Relaxed structures from a DFT study of the gas-phase oxygen transfer Ir(acac)(CO)2 + N2O → IrO(acac)(CO)2 + N2; acac: acetylacetonate

They can include metastable forms and fragments. Learned potentials proposed many of the starting structures.

A free molecule (7 C, 7 H, 1 Ir and 5 O atoms, singlet), relaxed in ωB97X-D3(BJ):
20
pbc="F F F"
Ir -0.652 1.412 1.416
C 2.368 0.832 -1.662
H 3.254 1.059 -1.049
H 2.597 0.008 -2.349
H 2.13 1.741 -2.237
C 1.216 0.518 -0.742
O 0.892 1.472 0.031
C 0.628 -0.764 -0.789
H 1.049 -1.464 -1.509
C -0.361 -1.268 0.068
C -0.75 -2.723 -0.022
H -1.835 -2.799 -0.188
H -0.53 -3.209 0.941
H -0.216 -3.249 -0.824
O -1.002 -0.621 0.964
C -1.934 1.707 -0.016
O -2.636 2.072 -0.834
C -1.946 1.452 2.776
O -2.729 1.466 3.599
O 0.458 2.359 2.426

The products' complex (7 C, 7 H, 1 Ir, 2 N and 5 O atoms, singlet), relaxed in ωB97X-D3(BJ):
22
pbc="F F F"
Ir -0.584 0.996 -1.694
C -0.17 -3.015 -0.179
H -1.061 -3.479 -0.629
H 0.688 -3.251 -0.828
H 0.002 -3.435 0.82
C -0.347 -1.521 -0.154
O -0.655 -1.01 -1.285
C -0.194 -0.818 1.049
H 0.081 -1.393 1.932
C -0.483 0.542 1.233
C -0.445 1.14 2.613
H 0.373 1.877 2.644
H -1.385 1.678 2.803
H -0.282 0.385 3.392
O -0.803 1.368 0.31
C -0.566 0.606 -3.517
O -0.529 0.337 -4.624
C -0.67 2.828 -2.03
O -0.696 3.953 -2.204
N 2.834 0.915 1.21
N 3.55 0.341 0.621
O 1.341 0.955 -1.482
